Relaxed structures: Al3Sc(111) on Al-ended V2AlC(0001) (211 MAX structure)

The metal film is strained to fit the substrate, and the learned potential PET-MAD placed it. DFT then relaxed the substrate's upper half and the film's two nearest planes, with the rest of the film rigid.

The substrate's slab alone (26 Al, 26 C and 52 V atoms), relaxed in r2SCAN+rVV10:
104
Lattice="-10.0799 2.4941 0 -7.1999 -7.4824 0 0 0 31.3754" pbc="T T F"
V -12.962 -5.817 5.5
V -10.082 -5.817 5.5
V -7.202 -5.817 5.5
V -14.402 -3.323 5.5
V -11.522 -3.323 5.5
V -8.642 -3.323 5.5
V -5.762 -3.323 5.5
V -12.962 -0.829 5.5
V -10.082 -0.829 5.5
V -7.202 -0.829 5.5
V -4.322 -0.829 5.5
V -1.442 -0.829 5.5
V -8.642 1.665 5.5
C -7.202 -7.48 6.545
C -14.402 -4.986 6.545
C -11.522 -4.986 6.545
C -8.642 -4.986 6.545
C -5.762 -4.986 6.545
C -12.962 -2.492 6.545
C -10.082 -2.492 6.545
C -7.202 -2.492 6.545
C -4.322 -2.492 6.545
C -11.522 0.002 6.545
C -8.642 0.002 6.545
C -5.762 0.002 6.545
C -2.882 0.002 6.545
V -8.642 -6.649 7.694
V -15.842 -4.155 7.694
V -12.962 -4.155 7.694
V -10.082 -4.155 7.694
V -7.202 -4.155 7.694
V -4.322 -4.155 7.694
V -11.522 -1.661 7.694
V -8.642 -1.661 7.694
V -5.762 -1.661 7.694
V -2.882 -1.661 7.694
V -10.082 0.833 7.694
V -7.202 0.833 7.694
V -4.322 0.833 7.694
Al -12.96 -5.82 9.853
Al -10.08 -5.82 9.853
Al -7.2 -5.82 9.853
Al -14.4 -3.325 9.853
Al -11.52 -3.325 9.853
Al -8.64 -3.325 9.853
Al -5.76 -3.325 9.853
Al -12.96 -0.831 9.853
Al -10.08 -0.831 9.853
Al -7.2 -0.831 9.853
Al -4.32 -0.831 9.853
Al -1.44 -0.831 9.853
Al -8.64 1.663 9.853
V -8.64 -6.651 12.003
V -15.84 -4.157 12.003
V -12.96 -4.157 12.003
V -10.08 -4.157 12.003
V -7.2 -4.157 12.003
V -4.32 -4.157 12.003
V -11.52 -1.663 12.003
V -8.64 -1.663 12.003
V -5.76 -1.663 12.003
V -2.88 -1.663 12.003
V -10.08 0.831 12.003
V -7.2 0.831 12.003
V -4.32 0.831 12.003
C -14.4 -4.988 13.129
C -11.52 -4.988 13.129
C -8.64 -4.988 13.129
C -5.76 -4.988 13.129
C -12.96 -2.494 13.129
C -10.08 -2.494 13.129
C -7.2 -2.494 13.129
C -4.32 -2.494 13.129
C -11.52 0 13.129
C -8.64 0 13.129
C -5.76 0 13.129
C -2.88 0 13.129
C 0 0 13.129
V -12.96 -5.82 14.257
V -10.08 -5.82 14.257
V -7.2 -5.82 14.257
V -14.4 -3.326 14.257
V -11.52 -3.326 14.257
V -8.64 -3.326 14.257
V -5.76 -3.326 14.257
V -12.96 -0.832 14.257
V -10.08 -0.832 14.257
V -7.2 -0.832 14.257
V -4.32 -0.832 14.257
V -1.44 -0.832 14.257
V -8.64 1.663 14.257
Al -8.639 -6.65 16.409
Al -15.839 -4.156 16.409
Al -12.959 -4.156 16.409
Al -10.079 -4.156 16.409
Al -7.199 -4.156 16.409
Al -4.319 -4.156 16.409
Al -11.519 -1.662 16.409
Al -8.639 -1.662 16.409
Al -5.759 -1.662 16.409
Al -2.879 -1.662 16.409
Al -10.079 0.832 16.409
Al -7.199 0.833 16.409
Al -4.319 0.833 16.409

The strained film alone (36 Al and 12 Sc atoms), relaxed in r2SCAN+rVV10:
48
Lattice="-10.0799 2.4941 0 -7.1999 -7.4824 0 0 0 31.3754" pbc="T T F"
Al -10.47 -6.073 18.656
Al -7.699 -5.274 18.657
Al -4.71 -4.41 18.656
Al -12.71 -3.915 18.657
Al -6.951 -2.252 18.657
Al -12.019 -1.117 18.657
Al -1.191 -0.59 18.657
Al -9.03 -0.253 18.656
Al -6.259 0.546 18.657
Sc -15.572 -4.81 18.767
Sc -9.812 -3.148 18.767
Sc -4.052 -1.485 18.767
Al -7.218 -6.877 21.042
Al -9.319 -4.856 21.042
Al -14.34 -3.529 21.042
Al -3.559 -3.193 21.042
Al -11.538 -2.72 21.042
Al -8.58 -1.866 21.042
Al -5.778 -1.058 21.042
Al -2.82 -0.204 21.042
Al -7.879 0.964 21.042
Sc -12.213 -5.641 21.058
Sc -6.453 -3.978 21.058
Sc -10.773 0.179 21.058
Sc -8.852 -6.472 23.396
Al -5.972 -5.641 23.396
Al -13.892 -5.225 23.396
Al -11.012 -4.394 23.396
Al -8.132 -3.562 23.396
Al -5.252 -2.731 23.396
Sc -13.172 -2.315 23.396
Al -2.372 -1.9 23.396
Al -10.292 -1.484 23.396
Sc -7.412 -0.653 23.396
Al -4.532 0.179 23.396
Al -9.572 1.426 23.396
Al -10.532 -6.056 25.752
Al -7.652 -5.225 25.752
Sc -15.572 -4.809 25.752
Al -4.772 -4.394 25.752
Al -12.692 -3.978 25.752
Sc -9.812 -3.147 25.752
Al -6.932 -2.315 25.752
Sc -4.052 -1.484 25.752
Al -11.972 -1.068 25.752
Al -1.172 -0.652 25.752
Al -9.092 -0.237 25.752
Al -6.212 0.595 25.752
